Relaxed surfaces of Hf4CuSi4 (C2/m)

Miller indices refer to the conventional cell with roughly a = 9.7 Å, b = 3.8 Å, c = 16.6 Å, beta = 104.6°. A slab's termination, or an adsorbate's site, needn't be the most stable one. Unless it was free, the lattice is the bulk crystal's, which may come from another functional.

A (20-1) slab (6 Cu, 24 Hf and 24 Si atoms), relaxed in r2SCAN:
54
Lattice="3.7603 0 0 1.8801 15.8226 0 0 0 29.0887" pbc="T T F"
Cu 1.88 9.22 7.637
Si 1.88 12.869 7.876
Si 3.76 0.702 8.034
Si 3.76 4.33 8.095
Si 3.76 8.178 8.405
Hf 3.76 11.101 8.479
Hf 3.76 14.689 8.555
Hf 1.88 2.516 8.685
Hf 1.88 6.101 8.738
Hf 1.88 9.134 10.309
Si 3.76 7.077 10.596
Hf 1.88 12.757 10.603
Hf 3.76 0.607 10.749
Hf 3.76 4.268 10.828
Si 3.76 10.861 11.191
Si 3.76 14.574 11.271
Si 1.88 2.438 11.383
Cu 1.88 6.261 11.654
Cu 3.76 8.841 12.401
Si 3.76 12.666 12.795
Si 1.88 0.546 12.922
Si 1.88 4.262 12.96
Si 1.88 8.036 13.441
Hf 1.88 10.816 13.381
Hf 1.88 14.503 13.482
Hf 3.76 2.386 13.602
Hf 3.76 6.007 13.801
Hf 3.76 8.944 15.288
Hf 3.76 12.565 15.487
Hf 1.88 0.448 15.607
Si 1.88 6.915 15.647
Hf 1.88 4.135 15.708
Si 1.88 10.688 16.129
Si 1.88 14.405 16.167
Si 3.76 2.285 16.293
Cu 3.76 6.11 16.688
Cu 1.88 8.69 17.435
Si 1.88 12.513 17.705
Si 3.76 0.377 17.818
Si 3.76 4.09 17.898
Hf 3.76 10.683 18.26
Hf 3.76 14.344 18.34
Hf 1.88 2.194 18.486
Si 3.76 7.874 18.493
Hf 1.88 5.817 18.78
Hf 1.88 8.85 20.35
Hf 1.88 12.435 20.404
Hf 3.76 0.261 20.534
Hf 3.76 3.85 20.609
Si 3.76 6.773 20.684
Si 3.76 10.621 20.994
Si 3.76 14.249 21.054
Si 1.88 2.082 21.213
Cu 1.88 5.731 21.452

A (114) slab (10 Cu, 40 Hf and 40 Si atoms), relaxed in r2SCAN:
90
Lattice="5.2727 0 0 1.2842 22.2191 0 0 0 26.3141" pbc="T T F"
Si 1.543 4.971 7.398
Si 2.626 10.076 7.493
Si 3.947 15.123 7.664
Si 5.26 20.172 7.707
Cu 5.234 3.301 7.847
Hf 2.566 7.45 7.81
Hf 3.848 12.493 8.019
Hf 5.216 0.383 8.101
Hf 5.173 17.548 8.138
Cu 5.243 6.685 8.205
Hf 5.157 9.454 8.342
Si 1.152 11.829 8.277
Si 2.48 16.886 8.44
Hf 2.578 2.495 8.523
Hf 1.199 14.514 8.539
Si 3.842 21.976 8.498
Si 3.675 5.021 8.562
Hf 2.513 19.596 8.626
Si 0.204 2.36 9.938
Si 1.209 7.618 10.044
Hf 1.274 4.933 10.201
Hf 2.535 10.004 10.296
Si 2.527 12.706 10.265
Cu 3.781 0.826 10.407
Si 3.868 17.794 10.392
Hf 3.848 15.085 10.467
Hf 5.217 20.177 10.508
Cu 3.933 4.116 10.74
Hf 3.814 6.965 10.727
Hf 5.121 12.052 10.897
Si 5.072 9.341 10.997
Hf 2.484 22.205 11.002
Hf 1.172 17.144 11.055
Si 1.109 14.434 11.188
Si 2.277 2.573 11.262
Si 2.498 19.52 11.296
Si 5.141 5.164 12.509
Si 5.4 22.115 12.494
Hf 5.191 2.477 12.731
Si 1.257 10.258 12.699
Hf 1.208 7.542 12.767
Si 2.582 15.36 12.87
Hf 2.529 12.64 12.957
Cu 3.738 20.599 12.977
Hf 3.879 17.712 13.08
Hf 2.44 4.515 13.234
Cu 2.581 1.627 13.338
Si 3.737 6.866 13.444
Hf 3.79 9.586 13.357
Hf 5.111 14.684 13.547
Si 5.062 11.969 13.615
Hf 6.401 19.75 13.583
Si 0.919 0.111 13.82
Si 1.178 17.063 13.805
Si 3.821 2.707 15.019
Si 5.21 7.793 15.126
Si 4.042 19.653 15.052
Hf 3.835 0.021 15.313
Hf 5.147 5.082 15.259
Si 1.247 12.886 15.317
Hf 1.198 10.174 15.417
Hf 2.504 15.261 15.587
Cu 2.386 18.11 15.574
Hf 1.102 2.05 15.806
Hf 2.471 7.141 15.847
Si 2.451 4.432 15.922
Cu 2.538 21.4 15.908
Si 3.792 9.52 16.05
Hf 3.784 12.223 16.018
Hf 5.045 17.293 16.113
Si 5.11 14.609 16.27
Si 6.115 19.866 16.376
Hf 3.806 2.631 17.689
Si 2.477 0.25 17.816
Hf 5.12 7.712 17.775
Si 2.644 17.206 17.752
Hf 3.741 19.731 17.791
Si 3.839 5.341 17.874
Si 5.167 10.397 18.037
Hf 1.162 12.773 17.972
Cu 1.076 15.542 18.109
Hf 1.146 4.679 18.177
Hf 6.376 21.843 18.213
Hf 2.471 9.733 18.295
Hf 3.753 14.777 18.504
Cu 6.357 18.925 18.467
Si 1.059 2.054 18.608
Si 2.372 7.103 18.651
Si 3.692 12.151 18.821
Si 4.776 17.255 18.916

A (001) slab (2 Cu, 8 Hf and 8 Si atoms), relaxed in r2SCAN:
18
Lattice="3.7603 0 0 1.8801 4.9261 0 0 0 29.7473" pbc="T T F"
Si 3.76 3.775 7.58
Cu 1.88 4.785 8.342
Hf 1.88 1.977 8.353
Si 3.76 1.27 10.181
Hf 3.76 3.998 10.337
Hf 1.88 1.98 12.066
Si 1.88 4.702 12.115
Si 3.76 1.335 13.937
Hf 3.76 4.05 13.967
Hf 1.88 1.996 15.78
Si 1.88 4.711 15.81
Si 3.76 1.344 17.633
Hf 3.76 4.066 17.681
Hf 1.88 2.048 19.41
Si 1.88 4.776 19.566
Cu 3.76 1.261 21.405
Hf 3.76 4.069 21.394
Si 1.88 2.271 22.168

A (100) slab (6 Cu, 24 Hf and 24 Si atoms), relaxed in r2SCAN:
54
Lattice="3.7603 0 0 0 16.4044 0 0 0 30.3178" pbc="T T F"
Si 0 5.916 7.582
Hf 1.88 7.688 7.894
Si 0 2.409 8.613
Hf 1.88 4.333 8.724
Si 0 9.33 9.119
Si 0 15.244 9.539
Hf 1.88 0.802 9.644
Cu 0 11.457 10.227
Hf 0 6.66 10.255
Cu 1.88 8.805 10.426
Hf 1.88 13.731 10.634
Hf 0 3.143 11.233
Si 1.88 5.076 11.337
Si 1.88 11.002 11.503
Hf 0 15.975 12.165
Si 1.88 1.515 12.266
Si 1.88 7.29 12.294
Hf 0 9.2 12.477
Hf 0 12.438 12.95
Si 1.88 3.727 13.332
Si 1.88 14.343 13.288
Hf 0 5.688 13.459
Si 1.88 10.622 13.958
Si 1.88 0.147 14.274
Hf 0 2.105 14.397
Hf 1.88 8.001 14.945
Cu 1.88 12.797 15.094
Cu 0 10.163 15.224
Hf 0 14.959 15.373
Hf 1.88 4.451 15.921
Si 0 6.408 16.043
Si 0 12.338 16.36
Hf 1.88 0.867 16.859
Si 0 2.828 16.985
Si 0 8.617 17.03
Hf 1.88 10.522 17.368
Hf 1.88 13.76 17.841
Si 0 15.67 18.023
Si 0 5.04 18.052
Hf 1.88 6.984 18.153
Si 0 11.958 18.815
Si 0 1.479 18.981
Hf 1.88 3.412 19.085
Hf 0 9.229 19.684
Cu 0 14.155 19.892
Cu 1.88 11.503 20.09
Hf 1.88 16.3 20.063
Hf 0 5.753 20.673
Si 1.88 7.716 20.779
Si 1.88 13.63 21.199
Hf 0 2.222 21.594
Si 1.88 4.147 21.705
Hf 0 15.272 22.424
Si 1.88 0.64 22.735
